Relaxed structures from a DFT study of these cases:
- MoO2Cl2 adsorbed on a full inhibitor layer of 1-octanethiol (bound by OctSH + OH* → C8H17S* + H2O; 4.5 per nm²) on amorphous Al2O3 with 7.2 OH per nm²
- the reaction [C8H17S]* + MoO2Cl2 → Cl* + [C8H17S]MoO2Cl at a full inhibitor layer of 1-octanethiol (bound by OctSH + OH* → C8H17S* + H2O; 4.5 per nm²) on amorphous Al2O3 with 7.2 OH per nm²
- the reaction O-H* + MoO2Cl2 → O-MoO2Cl* + HCl at a full inhibitor layer of 1-octanethiol (bound by OctSH + OH* → C8H17S* + H2O; 4.5 per nm²) on amorphous Al2O3 with 7.2 OH per nm²
- MoO2Cl2 adsorbed on a full inhibitor layer of 1-octanethiol (bound by OctSH + OH* → C8H17S* + H2O; 4.5 per nm²), less one molecule per cell, on amorphous Al2O3 with 7.2 OH per nm²
- the reaction [C8H17S]* + MoO2Cl2 → Cl* + [C8H17S]MoO2Cl at a full inhibitor layer of 1-octanethiol (bound by OctSH + OH* → C8H17S* + H2O; 4.5 per nm²), less one molecule per cell, on amorphous Al2O3 with 7.2 OH per nm²
- the reaction O-H* + MoO2Cl2 → O-MoO2Cl* + HCl at a full inhibitor layer of 1-octanethiol (bound by OctSH + OH* → C8H17S* + H2O; 4.5 per nm²), less one molecule per cell, on amorphous Al2O3 with 7.2 OH per nm²

They can include metastable forms and reference structures, such as a clean host or a free molecule. Learned potentials proposed many of the starting structures, and made any amorphous part.

A slab (Al36C32Cl2H78MoO59S4), relaxed in r2SCAN+rVV10 with the first 52 atoms held:
212
Lattice="10.3634 0 0 -0.0736 10.699 0 0 0 35" pbc="T T F"
H 0.559 4.656 6
H 9.607 0.713 6.199
H 5.632 10.403 6.731
O 0.467 5.129 6.829
O 9.748 10.666 6.761
H 9.216 6.821 7.071
O 5.081 10.394 7.52
H 5.85 3.325 7.611
H 1.074 0.032 7.696
O 8.667 6.339 7.703
O 9.895 2.857 7.856
O 7.309 9.059 7.923
O 7.394 1.112 8.008
O 5.21 2.731 8.013
O 2.407 3.369 8.13
Al 9.449 4.684 8.081
Al 1.776 5.05 8.104
O 2.843 6.349 8.106
Al 8.641 10.293 8.097
O 1.708 0.529 8.281
Al 1.059 2.227 8.485
Al 5.694 1.061 8.626
O 7.882 4.029 8.639
O 9.609 8.793 8.656
Al 8.473 2.212 8.85
Al 5.698 9.097 8.78
Al 8.071 7.672 8.858
O 3.776 9.044 9.201
Al 3.864 3.176 9.336
O 0.419 4.942 9.326
O 9.387 0.712 9.424
Al 3.141 7.388 9.432
O 4.031 1.361 9.509
O 6.329 7.542 9.528
Al 2.936 10.63 9.5
O 5.972 10.427 9.972
Al 6.879 4.149 10.114
O 0.801 2.328 10.245
O 5.134 4.168 10.174
Al 10.305 8.272 10.16
O 1.593 7.613 10.329
O 9.011 7.104 10.36
O 7.605 2.534 10.503
O 2.728 4.054 10.619
Al 0.226 0.58 10.739
O 4.096 6.629 10.674
Al 0.954 4.024 10.781
O 1.936 10.629 10.955
O 7.274 5.504 11.122
Al 5.875 6.843 11.183
O 9.971 9.604 11.252
Al 4.009 4.947 11.604
Al 8.883 5.931 11.698
Al 5.899 10.106 11.653
O 10.058 4.575 11.913
Al 8.036 1.867 12.094
Al 2.005 7.24 12.053
O 9.722 1.292 12.186
O 6.413 8.456 12.216
O 6.886 0.597 12.569
O 2.493 5.626 12.592
O 5.235 6 12.636
O 4.446 10.529 12.636
O 0.349 7.474 12.698
Al 2.574 10.453 12.697
O 4.482 3.626 12.817
Al 10.139 9.156 12.902
O 2.775 8.541 12.993
O 7.623 3.178 13.164
O 2.332 1.5 13.283
O 8.66 5.996 13.473
O 0.915 10.279 13.525
Al 0.402 1.292 13.676
Al 6.037 3.462 13.794
Al 9.619 4.414 13.804
Al 3.563 2.552 13.856
Al 7.137 8.473 13.911
Al 5.646 0.376 14.002
O 8.888 8.648 13.997
O 0.135 2.947 14.198
Al 2.253 5.315 14.325
Al 5.172 6.202 14.346
Al 9.934 7.018 14.433
O 5.177 1.985 14.487
O 0.573 5.529 14.553
Al 2.712 8.215 14.754
O 6.787 10.019 14.792
O 3.465 6.58 14.872
O 6.496 7.192 14.897
O 9.47 0.91 14.971
O 2.796 3.744 14.969
O 6.001 4.762 14.974
O 1.005 8.042 15.288
O 8.661 4.181 15.399
S 3.729 10.067 15.447
Al 7.554 5.599 15.613
Al 9.452 2.613 15.738
H 2.18 3.402 15.694
Al 8.224 10.569 15.746
O 8.936 6.773 15.944
H 0.648 8.672 15.933
H 8.776 7.631 16.39
O 8.95 9.327 16.748
H 3.314 1.073 17.014
S 7.518 1.611 17.041
C 3.387 10.697 17.132
S 0.81 2.633 17.208
H 1.281 10.333 17.211
H 9.014 9.501 17.691
H 4.298 10.53 17.705
O 2.914 6.17 17.776
H 2.27 8.978 17.814
C 2.172 10.071 17.794
H 0.935 4.946 17.899
S 6.949 5.416 17.941
Cl 4.443 3.608 18.048
Cl 5.18 8.065 17.953
H 7.724 7.678 18.134
C 0.448 4.06 18.311
H 9.731 4.229 18.292
H 8.985 6.478 18.448
Mo 4.442 5.899 18.48
H 9.153 0.985 18.724
C 8.067 1.13 18.736
C 7.952 6.757 18.669
H 7.573 0.182 18.97
H 2.229 0.997 19.19
C 2.027 10.609 19.222
H 8.173 3.137 19.465
H 1 10.442 19.571
C 7.677 2.201 19.738
H 6.604 2.401 19.66
H 1.997 3.553 19.703
C 0.927 3.782 19.725
H 3.977 9.822 19.732
H 8.648 8.945 20.048
H 0.424 2.884 20.106
O 4.292 5.993 20.154
C 7.776 6.98 20.159
C 3.011 9.997 20.216
H 1.25 5.821 20.344
H 6.76 7.325 20.376
H 9.805 7.664 20.366
H 9.961 5.25 20.537
H 2.657 9.005 20.526
C 8.798 8.017 20.62
C 0.648 4.957 20.656
H 7.913 6.042 20.708
H 3.755 1.128 21.106
H 9.1 1.575 21.239
C 8.037 1.844 21.176
C 3.315 0.177 21.436
H 7.474 0.959 21.503
H 8.331 3.884 21.747
H 2.853 3.741 21.83
H 9.878 10.163 21.844
H 2.357 0.435 21.904
H 6.707 3.303 22.041
H 5.056 9.847 21.965
C 7.765 3.017 22.11
C 0.911 4.647 22.128
C 8.75 8.352 22.103
H 2.906 5.427 22.289
H 0.479 8.787 22.343
H 7.783 8.81 22.347
H 0.364 3.735 22.402
C 2.383 4.484 22.486
C 9.88 9.29 22.509
C 4.157 10.229 22.467
H 0.49 5.45 22.747
H 8.807 7.427 22.691
H 3.66 9.348 22.896
H 5.211 1.311 23.138
C 4.645 0.483 23.58
H 9.165 2.39 23.619
C 8.136 2.768 23.565
H 4.637 3.465 23.647
H 0.684 0.841 23.675
C 2.597 4.071 23.936
H 3.748 0.933 24.022
H 7.499 1.978 23.984
H 8.641 4.815 23.97
C 9.795 9.766 23.952
H 2.177 3.068 24.095
H 8.846 10.296 24.102
H 1.532 10.149 24.208
H 6.301 10.053 24.242
H 4.456 5.095 24.252
C 8.018 4.027 24.414
C 4.063 4.077 24.351
H 6.987 4.399 24.372
C 0.582 10.678 24.354
H 2.032 4.742 24.597
H 9.767 8.898 24.622
C 5.402 10.51 24.664
H 4.833 9.72 25.159
H 5.794 0.522 25.43
C 0.547 0.464 25.793
C 4.283 3.57 25.77
H 9.975 1.008 25.949
H 3.945 2.536 25.871
H 9.47 3.492 25.904
C 8.428 3.831 25.867
H 1.369 1.132 26.06
H 5.336 3.605 26.055
H 7.83 3.024 26.307
H 8.881 5.91 26.29
H 3.723 4.17 26.492
H 0.485 10.321 26.49
C 8.27 5.099 26.696
H 7.231 5.439 26.693
H 8.568 4.945 27.734

A slab (Al36C32H78O57S4), relaxed in r2SCAN+rVV10 with the first 52 atoms held:
207
Lattice="10.3634 0 0 -0.0736 10.699 0 0 0 32.5" pbc="T T F"
H 0.559 4.656 6
H 9.607 0.713 6.199
H 5.632 10.403 6.731
O 0.467 5.129 6.829
O 9.748 10.666 6.761
H 9.216 6.821 7.071
O 5.081 10.394 7.52
H 5.85 3.325 7.611
H 1.074 0.032 7.696
O 8.667 6.339 7.703
O 9.895 2.857 7.856
O 7.309 9.059 7.923
O 7.394 1.112 8.008
O 5.21 2.731 8.013
O 2.407 3.369 8.13
Al 9.449 4.684 8.081
Al 1.776 5.05 8.104
O 2.843 6.349 8.106
Al 8.641 10.293 8.097
O 1.708 0.529 8.281
Al 1.059 2.227 8.485
Al 5.694 1.061 8.626
O 7.882 4.029 8.639
O 9.609 8.793 8.656
Al 8.473 2.212 8.85
Al 5.698 9.097 8.78
Al 8.071 7.672 8.858
O 3.776 9.044 9.201
Al 3.864 3.176 9.336
O 0.419 4.942 9.326
O 9.387 0.712 9.424
Al 3.141 7.388 9.432
O 4.031 1.361 9.509
O 6.329 7.542 9.528
Al 2.936 10.63 9.5
O 5.972 10.427 9.972
Al 6.879 4.149 10.114
O 0.801 2.328 10.245
O 5.134 4.168 10.174
Al 10.305 8.272 10.16
O 1.593 7.613 10.329
O 9.011 7.104 10.36
O 7.605 2.534 10.503
O 2.728 4.054 10.619
Al 0.226 0.58 10.739
O 4.096 6.629 10.674
Al 0.954 4.024 10.781
O 1.936 10.629 10.955
O 7.274 5.504 11.122
Al 5.875 6.843 11.183
O 9.971 9.604 11.252
Al 4.009 4.947 11.604
Al 8.888 5.926 11.687
Al 5.9 10.109 11.654
O 10.051 4.562 11.904
Al 8.048 1.873 12.093
Al 2.005 7.24 12.05
O 9.73 1.287 12.194
O 6.421 8.465 12.209
O 6.887 0.609 12.563
O 2.484 5.622 12.582
O 5.224 6.007 12.649
O 0.359 7.478 12.703
Al 2.574 10.453 12.676
O 4.445 10.536 12.65
O 4.5 3.62 12.815
Al 10.142 9.153 12.904
O 2.782 8.546 12.985
O 7.659 3.19 13.171
O 2.349 1.487 13.299
O 8.667 6.011 13.442
O 0.926 10.275 13.527
Al 0.415 1.296 13.685
Al 6.06 3.474 13.796
Al 9.558 4.408 13.804
Al 3.587 2.545 13.855
Al 7.133 8.464 13.916
Al 5.669 0.374 14.002
O 8.892 8.652 14.007
O 0.123 2.955 14.198
Al 2.228 5.294 14.306
Al 5.174 6.199 14.374
Al 9.906 7.003 14.436
O 5.199 1.982 14.49
O 0.554 5.519 14.559
Al 2.714 8.188 14.735
O 6.821 10.036 14.79
O 3.432 6.547 14.891
O 6.433 7.25 14.92
O 9.509 0.909 14.996
O 2.79 3.727 14.96
O 6.01 4.757 14.983
O 1.011 8.034 15.305
O 8.652 4.176 15.434
S 3.802 9.984 15.491
Al 9.463 2.617 15.744
H 2.158 3.364 15.656
Al 8.259 10.556 15.744
Al 7.509 5.545 15.819
O 8.909 6.757 15.948
H 0.636 8.723 15.877
H 8.759 7.61 16.402
O 9.001 9.331 16.751
S 7.518 1.601 17.032
S 0.811 2.668 17.244
C 3.979 10.128 17.304
H 4.591 0.372 17.434
H 1.904 10.678 17.401
H 1.004 5.053 17.633
H 4.627 9.317 17.64
H 9.026 9.473 17.7
S 6.692 5.6 17.938
C 2.637 10.162 18.028
H 9.791 4.449 18.126
H 7.4 7.896 18.125
C 0.5 4.236 18.157
H 2.274 9.138 18.183
H 8.739 6.783 18.392
C 7.689 6.971 18.631
H 9.157 0.995 18.714
C 8.08 1.19 18.735
H 7.553 0.279 19.034
H 3.114 1.241 19.141
H 8.253 3.242 19.313
C 2.808 0.21 19.355
H 6.69 2.555 19.635
H 2.062 3.873 19.575
C 0.994 4.109 19.587
C 7.762 2.334 19.676
H 1.806 0.283 19.795
H 4.672 10.122 19.917
H 1.301 6.206 20
H 8.434 9.152 19.988
H 0.494 3.254 20.06
C 7.577 7.182 20.134
H 9.602 7.874 20.246
H 10.033 5.631 20.304
C 0.728 5.365 20.411
H 6.565 7.502 20.406
C 3.689 10.296 20.372
C 8.61 8.226 20.554
H 7.759 6.239 20.661
H 3.316 9.309 20.678
H 9.245 1.781 21.144
C 8.184 2.065 21.115
H 4.411 1.428 21.291
H 7.626 1.211 21.526
H 8.532 4.131 21.543
C 3.94 0.484 21.598
H 2.92 4.149 21.604
H 9.894 10.291 21.613
H 6.917 3.594 21.946
C 1.051 5.192 21.893
H 3.096 5.869 21.884
H 2.954 0.754 21.996
C 7.972 3.297 21.985
C 8.662 8.58 22.034
C 2.53 4.983 22.197
H 0.419 8.901 22.202
H 0.483 4.336 22.28
H 7.734 9.085 22.329
C 9.858 9.475 22.347
H 5.661 10.22 22.294
H 0.694 6.069 22.449
H 8.715 7.664 22.635
C 4.693 10.542 22.702
H 4.194 9.627 23.047
H 0.839 1.033 23.283
H 4.713 3.796 23.326
C 8.402 3.133 23.435
H 5.552 1.656 23.535
H 9.439 2.775 23.472
C 2.796 4.696 23.669
H 8.903 5.199 23.733
C 9.843 10.076 23.744
H 4.793 5.488 23.767
C 5.002 0.774 23.883
H 7.797 2.354 23.919
H 1.608 10.333 23.92
H 8.939 10.686 23.863
C 0.775 0.239 24.038
H 2.271 3.774 23.954
C 4.278 4.548 23.994
H 4.035 1.146 24.243
C 8.285 4.433 24.218
H 7.252 4.798 24.157
H 2.364 5.493 24.288
H 9.771 9.275 24.492
H 6.655 10.436 24.687
C 5.76 0.114 25.026
C 0.744 0.856 25.429
C 4.531 4.153 25.442
H 5.127 9.964 25.427
H 1.618 1.484 25.615
H 10.217 1.478 25.559
H 5.597 4.027 25.648
H 4.036 3.208 25.68
H 9.74 3.988 25.735
C 8.696 4.315 25.679
H 5.942 0.812 25.845
H 9.121 6.418 25.983
H 4.146 4.909 26.13
H 0.72 0.082 26.2
H 8.104 3.527 26.16
C 8.524 5.624 26.438
H 7.48 5.948 26.422
H 8.829 5.532 27.482

A slab (Al36C32ClH77MoO59S4), relaxed in r2SCAN+rVV10 with the first 52 atoms held:
210
Lattice="10.3634 0 0 -0.0736 10.699 0 0 0 35" pbc="T T F"
H 0.559 4.656 6
H 9.607 0.713 6.199
H 5.632 10.403 6.731
O 0.467 5.129 6.829
O 9.748 10.666 6.761
H 9.216 6.821 7.071
O 5.081 10.394 7.52
H 5.85 3.325 7.611
H 1.074 0.032 7.696
O 8.667 6.339 7.703
O 9.895 2.857 7.856
O 7.309 9.059 7.923
O 7.394 1.112 8.008
O 5.21 2.731 8.013
O 2.407 3.369 8.13
Al 9.449 4.684 8.081
Al 1.776 5.05 8.104
O 2.843 6.349 8.106
Al 8.641 10.293 8.097
O 1.708 0.529 8.281
Al 1.059 2.227 8.485
Al 5.694 1.061 8.626
O 7.882 4.029 8.639
O 9.609 8.793 8.656
Al 8.473 2.212 8.85
Al 5.698 9.097 8.78
Al 8.071 7.672 8.858
O 3.776 9.044 9.201
Al 3.864 3.176 9.336
O 0.419 4.942 9.326
O 9.387 0.712 9.424
Al 3.141 7.388 9.432
O 4.031 1.361 9.509
O 6.329 7.542 9.528
Al 2.936 10.63 9.5
O 5.972 10.427 9.972
Al 6.879 4.149 10.114
O 0.801 2.328 10.245
O 5.134 4.168 10.174
Al 10.305 8.272 10.16
O 1.593 7.613 10.329
O 9.011 7.104 10.36
O 7.605 2.534 10.503
O 2.728 4.054 10.619
Al 0.226 0.58 10.739
O 4.096 6.629 10.674
Al 0.954 4.024 10.781
O 1.936 10.629 10.955
O 7.274 5.504 11.122
Al 5.875 6.843 11.183
O 9.971 9.604 11.252
Al 4.009 4.947 11.604
Al 5.896 10.131 11.647
Al 8.898 5.909 11.698
O 10.033 4.522 11.903
Al 8.065 1.886 12.085
Al 2.016 7.24 12.052
O 9.73 1.281 12.206
O 6.413 8.479 12.19
O 6.856 0.672 12.527
O 2.487 5.628 12.6
O 4.435 10.552 12.62
O 4.472 3.588 12.742
O 5.263 5.988 12.674
O 0.364 7.453 12.707
Al 2.576 10.45 12.674
Al 10.146 9.13 12.903
O 2.806 8.538 12.981
O 7.699 3.239 13.173
O 2.327 1.498 13.303
O 8.652 5.968 13.461
O 0.94 10.252 13.492
Al 0.427 1.258 13.689
Al 6.025 3.489 13.659
Al 3.569 2.56 13.849
Al 9.413 4.316 13.844
Al 7.116 8.501 13.886
Al 5.627 0.398 13.982
O 8.882 8.61 13.986
O 0.038 2.89 14.255
Al 2.2 5.323 14.327
O 5.207 2.02 14.44
Al 5.252 6.224 14.413
Al 9.895 6.963 14.413
O 0.495 5.432 14.581
Al 2.793 8.198 14.735
O 6.823 10.102 14.705
O 2.792 3.752 14.942
O 3.477 6.543 14.901
O 5.924 4.673 14.956
O 6.354 7.426 14.984
O 9.607 0.755 15.057
O 1.08 7.988 15.244
S 3.77 10.078 15.459
O 8.535 3.911 15.641
H 2.213 3.415 15.696
Al 8.246 10.472 15.713
Al 9.576 2.44 15.846
O 9.156 6.773 16.088
H 0.803 8.234 16.134
H 9.153 5.811 16.224
Al 6.943 4.289 16.387
O 8.442 9.068 16.706
S 7.772 1.423 17.196
C 3.903 10.462 17.247
H 4.22 0.83 17.257
S 0.952 2.661 17.28
O 7.148 5.806 17.255
Mo 7.565 7.563 17.313
H 4.637 5.588 17.387
H 4.758 9.902 17.62
H 1.785 10.672 17.586
O 6.043 8.196 17.661
S 5.488 3.32 17.786
H 3.369 4.445 17.84
H 0.575 4.967 17.961
C 4.39 4.769 18.069
H 2.45 9.108 18.099
C 2.649 10.187 18.054
H 9.557 3.936 18.335
C 0.286 3.993 18.366
H 9.116 0.102 18.711
C 8.334 0.85 18.85
H 6.673 10.138 19.107
H 8.774 1.725 19.336
H 3.29 1.075 19.378
H 2.576 6.221 19.363
Cl 8.59 7.543 19.353
C 2.912 0.049 19.465
C 4.494 5.228 19.512
C 7.167 0.296 19.644
H 3.93 7.318 19.588
H 0.876 0.639 19.748
H 6.376 1.05 19.703
H 5.527 5.535 19.707
C 0.788 3.816 19.789
H 1.872 3.968 19.805
C 3.527 6.346 19.898
H 3.617 10.176 19.985
H 0.623 2.777 20.092
H 4.312 4.357 20.154
H 8.378 4.662 20.177
C 1.637 0.074 20.298
H 1.166 9.758 20.42
H 0.187 5.782 20.461
C 0.101 4.74 20.789
C 8.999 4.4 21.043
H 8.414 9.923 20.961
C 7.523 10.555 21.038
H 6.115 8.938 21.136
H 8.908 3.314 21.168
H 1.454 7.494 21.198
C 3.248 6.331 21.396
H 2.342 1.682 21.533
H 6.673 2.966 21.531
H 7.889 0.731 21.631
C 1.853 0.709 21.668
H 0.641 4.675 21.737
H 2.816 5.355 21.65
H 6.38 5.369 21.767
H 2.812 8.396 21.843
C 6.43 9.783 21.764
H 10.266 1.578 21.936
H 4.194 6.384 21.947
C 2.308 7.422 21.883
H 5.545 10.421 21.886
H 2.558 0.096 22.246
H 8.638 6.172 22.209
C 8.452 5.093 22.287
H 4.432 3.702 22.408
C 0.563 0.876 22.462
C 6.569 3.375 22.542
C 6.965 4.85 22.534
H -0.044 10.619 22.475
H 4.865 2.094 22.991
C 5.144 3.15 23.028
H -0.044 8.23 22.984
H 7.76 8.622 22.986
C 6.873 9.255 23.121
H 7.269 2.815 23.177
H 9.023 4.748 23.16
H 5.461 7.642 23.172
H 1.344 6.159 23.326
C 1.787 7.162 23.291
H 2.243 2.909 23.495
H 0.576 3.482 23.544
H 6.683 5.303 23.492
C 0.75 8.18 23.74
C 5.793 8.453 23.832
H 1.209 9.173 23.763
H 7.192 10.092 23.756
C 0.765 1.357 23.897
C 1.283 2.786 24
H 2.625 7.147 23.999
H 4.912 9.087 23.998
H 5.017 3.496 24.057
H 1.457 0.679 24.409
H 10.177 1.281 24.435
H 1.419 3.089 25.041
H 7.139 7.242 24.983
H 10.008 6.888 25.083
C 0.141 7.862 25.098
H 4.857 6.192 25.166
C 6.246 7.855 25.157
H 9.763 8.608 25.392
C 5.164 7.013 25.819
H 6.559 8.659 25.832
H 0.909 7.828 25.875
H 4.275 7.614 26.029
H 5.504 6.582 26.762

A slab (Al36C32Cl2H78MoO59S4), relaxed in r2SCAN+rVV10 with the first 52 atoms held:
212
Lattice="10.3634 0 0 -0.0736 10.699 0 0 0 35" pbc="T T F"
H 0.559 4.656 6
H 9.607 0.713 6.199
H 5.632 10.403 6.731
O 0.467 5.129 6.829
O 9.748 10.666 6.761
H 9.216 6.821 7.071
O 5.081 10.394 7.52
H 5.85 3.325 7.611
H 1.074 0.032 7.696
O 8.667 6.339 7.703
O 9.895 2.857 7.856
O 7.309 9.059 7.923
O 7.394 1.112 8.008
O 5.21 2.731 8.013
O 2.407 3.369 8.13
Al 9.449 4.684 8.081
Al 1.776 5.05 8.104
O 2.843 6.349 8.106
Al 8.641 10.293 8.097
O 1.708 0.529 8.281
Al 1.059 2.227 8.485
Al 5.694 1.061 8.626
O 7.882 4.029 8.639
O 9.609 8.793 8.656
Al 8.473 2.212 8.85
Al 5.698 9.097 8.78
Al 8.071 7.672 8.858
O 3.776 9.044 9.201
Al 3.864 3.176 9.336
O 0.419 4.942 9.326
O 9.387 0.712 9.424
Al 3.141 7.388 9.432
O 4.031 1.361 9.509
O 6.329 7.542 9.528
Al 2.936 10.63 9.5
O 5.972 10.427 9.972
Al 6.879 4.149 10.114
O 0.801 2.328 10.245
O 5.134 4.168 10.174
Al 10.305 8.272 10.16
O 1.593 7.613 10.329
O 9.011 7.104 10.36
O 7.605 2.534 10.503
O 2.728 4.054 10.619
Al 0.226 0.58 10.739
O 4.096 6.629 10.674
Al 0.954 4.024 10.781
O 1.936 10.629 10.955
O 7.274 5.504 11.122
Al 5.875 6.843 11.183
O 9.971 9.604 11.252
Al 4.009 4.947 11.604
Al 8.885 5.93 11.703
Al 5.9 10.122 11.656
O 10.051 4.567 11.908
Al 2.007 7.234 12.049
Al 8.059 1.862 12.093
O 9.74 1.271 12.21
O 6.423 8.476 12.206
O 6.888 0.609 12.573
O 2.493 5.623 12.587
O 5.221 6.007 12.631
O 4.443 10.539 12.648
O 0.351 7.463 12.695
Al 2.58 10.448 12.662
O 4.514 3.605 12.795
Al 10.152 9.148 12.902
O 2.785 8.544 12.974
O 7.688 3.191 13.164
O 2.372 1.461 13.335
O 8.651 5.983 13.481
O 0.944 10.257 13.531
Al 0.421 1.272 13.718
Al 6.076 3.452 13.769
Al 9.564 4.376 13.805
Al 3.6 2.548 13.86
Al 7.149 8.502 13.899
Al 5.639 0.359 14.025
O 8.902 8.647 13.997
O 0.116 2.932 14.203
Al 2.239 5.298 14.315
Al 5.177 6.195 14.347
Al 9.939 7 14.44
O 5.215 1.984 14.489
O 0.559 5.503 14.544
Al 2.761 8.216 14.731
O 6.815 10.05 14.81
O 2.796 3.73 14.935
O 6.049 4.764 14.916
O 3.461 6.559 14.886
O 6.475 7.233 14.853
O 9.545 0.879 15.055
O 1.047 8.025 15.281
O 8.656 4.166 15.457
H 2.174 3.316 15.641
Al 7.555 5.616 15.608
S 3.808 9.994 15.636
Al 9.516 2.623 15.799
Al 8.25 10.559 15.793
O 8.949 6.756 15.95
H 0.71 8.656 15.934
H 8.757 7.612 16.4
H 5.483 8.744 16.828
O 8.831 9.234 16.779
S 7.736 1.574 17.233
S 0.976 2.684 17.175
C 4.665 9.386 17.157
H 1.892 4.913 17.251
H 0.166 4.935 17.624
Cl 6.524 6.047 17.595
H 3.28 7.798 17.555
H 5.077 10.289 17.611
Cl 4.548 3.45 17.737
H 8.691 9.301 17.726
C 1.103 4.408 17.819
H 2.07 10.05 17.965
C 3.72 8.65 18.091
H 9.527 0.41 18.427
C 8.658 0.996 18.73
C 2.629 9.501 18.735
H 4.34 8.198 18.876
H 9.056 1.91 19.168
H 2.902 6.01 19.187
H 1.914 8.827 19.22
H 3.871 0.54 19.314
C 1.476 4.412 19.292
H 2.251 3.658 19.466
Mo 5.925 4.05 19.502
H 9.48 6.223 19.516
H 1.268 6.555 19.528
H 6.71 0.589 19.56
H 7.694 9.889 19.58
C 7.745 0.279 19.726
H 1.534 1.119 19.84
S 8.238 4.218 19.771
C 1.997 5.766 19.757
H 7.777 6.592 19.785
C 3.151 10.484 19.78
H 0.609 4.105 19.887
C 8.607 5.977 20.124
O 5.692 2.658 20.436
O 5.297 5.342 20.386
C 2.106 0.493 20.537
H 3.779 9.936 20.496
H 1.33 10.441 20.926
H 3.796 7.341 21.138
C 8.119 0.647 21.159
H 8.165 1.741 21.213
C 2.329 5.774 21.241
H 3.344 2.075 21.316
H 10.304 7.758 21.29
H 9.13 0.291 21.394
H 3.041 4.965 21.438
C 8.887 6.168 21.602
H 2.199 7.896 21.622
H 8.666 8.315 21.596
C 2.618 1.344 21.693
C 2.923 7.08 21.748
H 6.106 0.285 21.822
H 0.965 2.719 21.768
H 1.43 5.534 21.822
H 9.618 5.425 21.937
C 9.411 7.568 21.899
C 7.125 0.168 22.211
H 7.969 5.978 22.169
H 3.179 0.704 22.389
H 7.187 9.797 22.418
C 1.514 2.065 22.457
H 0.785 1.331 22.819
H 0.837 9.312 23.065
C 3.339 6.989 23.21
H 4.69 8.668 23.229
H 7.033 2.021 23.271
H 2.763 3.632 23.289
H 4.122 6.227 23.31
C 9.756 7.748 23.371
H 9.591 9.891 23.45
C 7.25 0.97 23.5
C 2.047 2.88 23.628
H 0.117 6.976 23.66
C -0.037 9.119 23.702
H 3.046 9.063 23.682
H 2.489 6.627 23.805
C 3.828 8.304 23.801
H 8.29 0.946 23.854
H 8.861 7.568 23.979
H 5.294 0.479 24.243
H 1.244 3.4 24.158
H 2.561 2.24 24.35
C 6.328 0.497 24.613
H 1.947 0.053 24.864
H 6.5 10.159 24.876
H 0.364 0.706 25.225
C 0.365 9.256 25.164
C 4.197 8.175 25.273
H 5.047 7.501 25.406
H 1.074 8.458 25.418
C 0.989 10.604 25.496
H 6.157 2.403 25.581
H 4.459 9.137 25.711
H 3.362 7.763 25.847
H 9.848 9.095 25.799
C 6.402 1.371 25.858
H 7.436 1.391 26.222
H 4.435 0.891 26.63
C 1.451 0.034 26.962
C 5.474 0.907 26.971
H 1.885 1.011 27.18
H 2.111 9.972 27.239
H 5.653 10.594 27.299
H 0.506 10.604 27.609
H 5.528 1.561 27.842
